Relaxed surfaces of NiCo3Ge4 (Pm)

Miller indices refer to the conventional cell with roughly a = 5.4 Å, b = 3.2 Å, c = 6.0 Å, beta = 90.0°. A slab's termination, or an adsorbate's site, needn't be the most stable one. Unless it was free, the lattice is the bulk crystal's, which may come from another functional.

A (011) slab (12 Co, 16 Ge and 4 Ni atoms, net moment 2.2 μB), relaxed in r2SCAN with the first 12 atoms held:
32
Lattice="5.4704 0 0 0.003 6.8348 0 0 0 24.1988" pbc="T T F"
Co 0.021 0.329 10.553
Co 2.723 3.751 10.556
Co 2.746 0.915 10.858
Ni 5.464 4.322 10.853
Ge 1.059 2.326 11.592
Ge 1.693 5.748 11.594
Ge 4.4 0.856 12.604
Ge 3.791 4.293 12.614
Co 2.723 2.297 13.353
Co 0.024 5.709 13.351
Ni 5.464 2.868 13.65
Co 2.749 6.296 13.656
Ge 3.756 0.373 7.145
Ge 4.451 3.762 7.129
Co 5.447 1.769 7.879
Co 2.786 5.182 7.862
Co 2.799 2.355 8.099
Ni 5.414 5.789 8.056
Ge 1.66 0.369 8.691
Ge 1.091 3.802 8.672
Ge 4.405 2.327 9.849
Ge 3.805 5.752 9.848
Ge 1.065 0.859 14.34
Ge 1.683 4.283 14.34
Ge 3.813 2.833 15.525
Ge 4.382 6.261 15.504
Co 2.644 0.858 16.119
Co 0.077 4.276 16.1
Ni 0.024 1.433 16.338
Co 2.722 4.857 16.313
Ge 1.707 2.858 17.064
Ge 1.044 6.239 17.05

A (001) slab (6 Co, 8 Ge and 2 Ni atoms, net moment 1.5 μB), relaxed in r2SCAN with the first 6 atoms held:
16
Lattice="3.1526 0 0 0 5.4704 0 0 0 25.3271" pbc="T T F"
Co 0 2.72 10.823
Ni 0 5.461 11.467
Ge 1.576 3.788 12.253
Ge 0 1.69 13.074
Co 1.576 0.021 13.849
Co 1.576 2.746 14.511
Ge 0 1.602 7.086
Co 1.576 0.057 7.871
Co 1.576 2.727 8.423
Ge 0 4.367 9.164
Ge 1.576 1.065 10.041
Ge 0 4.395 15.261
Ge 1.576 1.092 16.144
Co 0 2.745 16.891
Ni 0 5.424 17.44
Ge 1.576 3.873 18.248

A (10-1) slab (9 Co, 12 Ge and 3 Ni atoms, net moment 2.3 μB), relaxed in r2SCAN with the first 10 atoms held:
24
Lattice="3.1526 0 0 0 8.1691 0 0 0 25.1832" pbc="T T F"
Ge 0 3.288 10.051
Ge 1.576 1.24 11.071
Ge 1.576 5.933 11.615
Co 1.576 3.606 11.81
Co 0 7.71 11.779
Co 1.576 1.29 13.389
Ni 0 5.396 13.383
Ge 0 3.064 13.567
Ge 0 7.792 14.112
Ge 1.576 5.743 15.132
Ge 1.576 5.186 7.029
Ge 1.576 1.558 7.503
Co 0 3.377 7.721
Co 1.576 7.411 7.928
Ni 0 0.942 9.302
Co 1.576 4.963 9.372
Ge 0 6.755 9.505
Ge 1.576 2.256 15.692
Co 0 4.048 15.811
Co 1.576 8.089 15.87
Ni 0 1.664 17.301
Co 1.576 5.675 17.455
Ge 0 7.5 17.632
Ge 0 3.891 18.176

A (101) slab (9 Co, 12 Ge and 3 Ni atoms, net moment 2.2 μB), relaxed in r2SCAN with the first 10 atoms held:
24
Lattice="3.1526 0 0 0 8.165 0 0 0 25.2003" pbc="T T F"
Ge 0 0.823 10.064
Ge 1.576 2.839 11.073
Ge 1.576 6.318 11.623
Co 1.576 0.464 11.811
Ni 0 4.543 11.789
Co 1.576 2.794 13.407
Co 0 6.848 13.385
Ge 0 1.012 13.544
Ge 0 4.486 14.127
Ge 1.576 6.502 15.136
Ge 1.576 7.165 7.015
Ge 1.576 2.534 7.494
Ni 0 0.748 7.757
Co 1.576 4.867 7.783
Co 0 3.158 9.282
Co 1.576 7.282 9.379
Ge 0 5.503 9.469
Ge 1.576 1.829 15.691
Ni 0 0.038 15.787
Co 1.576 4.166 15.901
Co 0 2.467 17.285
Co 1.576 6.63 17.45
Ge 0 4.809 17.64
Ge 0 0.24 18.152
